Relaxed structures: Fm-3m SrF2(110) on Fm-3m CsF(100)

3 cells of SrF2(110) on 4 of CsF(100), with [001] along [001]; the film is strained by +3.1% and −2.8% in the plane and +0.2% along its normal. The learned potential PET-MAD placed the film on the substrate, for up to three pairs of terminations. DFT then relaxed up to 6 Å on each side of the interface, with the rest of the substrate held and the rest of the film rigid, and the same atoms of each slab alone.

The interface (28 Cs, 82 F and 27 Sr atoms), relaxed in r2SCAN+rVV10:
137
Lattice="4.2077 4.2077 0 -8.4155 8.4155 0 0 0 50.4" pbc="T T F"
Cs -0.002 4.209 6.57
Cs 4.205 4.209 6.57
Cs -4.21 8.417 6.57
Cs -0.002 8.417 6.57
F 2.099 2.104 6.681
F -2.109 6.312 6.681
F 2.099 6.312 6.681
F -2.109 10.52 6.681
F -0.001 0.008 9.514
F -4.209 4.216 9.514
F -0.001 4.216 9.514
F -4.209 8.424 9.514
Cs -2.097 2.112 9.584
Cs 2.111 2.112 9.584
Cs -6.305 6.32 9.584
Cs -2.097 6.32 9.584
Cs 0 0 12.573
F -2.104 2.104 12.573
F 2.104 2.104 12.573
Cs -4.208 4.208 12.573
Cs 0 4.208 12.573
F -6.312 6.312 12.573
F -2.104 6.312 12.573
Cs -4.208 8.415 12.573
F 0 0 15.548
Cs -2.104 2.104 15.548
Cs 2.104 2.104 15.548
F -4.208 4.208 15.548
F 0 4.208 15.548
Cs -6.312 6.312 15.548
Cs -2.104 6.312 15.548
F -4.208 8.415 15.548
Cs 0 0 18.524
F -2.104 2.104 18.524
F 2.104 2.104 18.524
Cs -4.208 4.208 18.524
Cs 0 4.208 18.524
F -6.312 6.312 18.524
F -2.104 6.312 18.524
Cs -4.208 8.415 18.524
F -4.199 8.424 21.429
Cs -6.3 6.317 21.459
Cs 2.096 6.31 21.466
Cs -6.275 10.508 21.53
F -0.003 0.032 21.587
F -4.178 4.207 21.582
F 0.001 4.196 21.565
Cs -2.113 6.346 21.593
F -6.315 6.335 24.215
F 2.078 6.28 24.307
Cs -4.248 8.474 24.323
Cs 0.045 4.117 24.357
Cs -4.176 4.229 24.932
Cs 0.015 0.031 24.972
F -2.292 6.562 25.117
F -6.193 10.454 25.089
F -5.259 7.578 27.356
F -3.279 9.56 27.364
F 0.27 1.988 27.473
F 2.335 4.031 27.48
F -2.432 4.679 27.501
F -0.375 6.755 27.505
Sr -2.818 7.122 27.478
Sr -5.703 10.005 27.487
Sr -0.048 4.377 27.782
Sr -6.365 6.464 29.332
Sr -0.742 0.851 29.464
Sr -3.566 3.676 29.479
F -3.899 6.128 29.466
F -1.815 8.21 29.466
F -6.708 8.932 29.464
F -4.622 11.02 29.465
F -1.101 3.311 29.619
F 1.012 5.424 29.62
F 0.305 1.89 31.539
F 2.428 4.012 31.539
F -2.523 4.722 31.542
F -0.404 6.841 31.543
Sr -2.87 7.186 31.521
F -5.333 7.5 31.496
F -3.184 9.648 31.497
Sr -5.646 9.963 31.522
Sr -0.047 4.365 31.607
Sr -0.75 0.86 33.57
F -1.089 3.329 33.57
Sr -3.556 3.665 33.57
F 0.991 5.405 33.57
F -3.894 6.134 33.57
Sr -6.361 6.47 33.57
F -1.814 8.21 33.57
F -6.699 8.939 33.57
F -4.62 11.015 33.57
F 0.289 1.899 35.615
F 2.418 4.03 35.615
Sr -0.049 4.366 35.615
F -2.516 4.704 35.615
F -0.387 6.835 35.615
Sr -2.854 7.171 35.615
F -5.321 7.509 35.615
F -3.193 9.64 35.615
Sr -5.66 9.976 35.615
Sr -0.75 0.86 37.66
F -1.089 3.329 37.659
Sr -3.556 3.665 37.66
F 0.991 5.405 37.66
F -3.894 6.134 37.659
Sr -6.361 6.47 37.66
F -1.814 8.21 37.66
F -6.699 8.939 37.659
F -4.62 11.015 37.66
F 0.289 1.898 39.715
F 2.422 4.033 39.715
Sr -0.049 4.367 39.679
F -2.516 4.703 39.715
F -0.383 6.838 39.715
Sr -2.854 7.172 39.679
F -5.321 7.508 39.715
F -3.188 9.643 39.715
Sr -5.66 9.977 39.679
F -1.09 3.324 41.719
F 0.996 5.409 41.717
F -3.895 6.129 41.719
F -1.809 8.214 41.717
F -6.7 8.934 41.719
F -4.614 11.019 41.717
Sr -0.75 0.859 41.822
Sr -3.555 3.664 41.822
Sr -6.36 6.469 41.822
Sr -0.046 4.365 43.622
Sr -2.851 7.17 43.622
Sr -5.656 9.975 43.622
F 0.37 1.974 43.779
F 2.346 3.951 43.773
F -2.435 4.779 43.779
F -0.459 6.757 43.773
F -5.24 7.584 43.779
F -3.265 9.562 43.773

The strained slab of Fm-3m SrF2(110) alone (54 F and 27 Sr atoms), relaxed in r2SCAN+rVV10:
81
Lattice="4.2077 4.2077 0 -8.4155 8.4155 0 0 0 30.24" pbc="T T F"
F 0.374 1.98 6.956
F 2.35 3.958 6.961
F -2.431 4.785 6.956
F -0.455 6.763 6.961
F -5.236 7.59 6.956
F -3.26 9.568 6.961
Sr -0.041 4.371 7.112
Sr -2.847 7.176 7.112
Sr -5.652 9.981 7.112
Sr -0.744 0.865 8.912
Sr -3.549 3.671 8.912
Sr -6.355 6.476 8.912
F -1.085 3.33 9.016
F 1.002 5.415 9.017
F -3.89 6.135 9.016
F -1.803 8.22 9.017
F -6.695 8.94 9.016
F -4.609 11.026 9.017
F 0.293 1.903 11.02
F 2.427 4.038 11.021
F -2.512 4.708 11.02
F -0.379 6.843 11.021
F -5.317 7.513 11.02
F -3.184 9.648 11.021
Sr -0.044 4.372 11.054
Sr -2.849 7.177 11.054
Sr -5.654 9.982 11.054
Sr -0.746 0.866 13.075
F -1.084 3.334 13.075
Sr -3.551 3.671 13.075
F 0.995 5.411 13.075
F -3.889 6.14 13.075
Sr -6.356 6.476 13.075
F -1.81 8.216 13.075
F -6.694 8.945 13.075
F -4.615 11.021 13.075
F 0.294 1.905 15.12
F 2.422 4.036 15.12
Sr -0.045 4.372 15.12
F -2.511 4.71 15.12
F -0.383 6.841 15.12
Sr -2.85 7.177 15.12
F -5.316 7.515 15.12
F -3.188 9.646 15.12
Sr -5.655 9.982 15.12
Sr -0.746 0.866 17.164
F -1.084 3.334 17.164
Sr -3.551 3.671 17.164
F 0.995 5.411 17.165
F -3.889 6.14 17.164
Sr -6.356 6.476 17.164
F -1.81 8.216 17.165
F -6.694 8.945 17.164
F -4.615 11.021 17.165
F 0.294 1.904 19.22
F 2.427 4.039 19.22
Sr -0.045 4.373 19.184
F -2.512 4.709 19.22
F -0.378 6.844 19.22
Sr -2.85 7.178 19.184
F -5.317 7.514 19.22
F -3.183 9.649 19.22
Sr -5.655 9.983 19.184
F -1.085 3.329 21.224
F 1.001 5.415 21.222
F -3.891 6.135 21.224
F -1.804 8.22 21.222
F -6.696 8.94 21.224
F -4.609 11.025 21.222
Sr -0.745 0.865 21.327
Sr -3.55 3.67 21.327
Sr -6.355 6.475 21.327
Sr -0.041 4.37 23.127
Sr -2.847 7.176 23.127
Sr -5.652 9.981 23.127
F 0.374 1.98 23.284
F 2.35 3.957 23.278
F -2.431 4.785 23.284
F -0.455 6.763 23.278
F -5.236 7.59 23.284
F -3.26 9.568 23.278
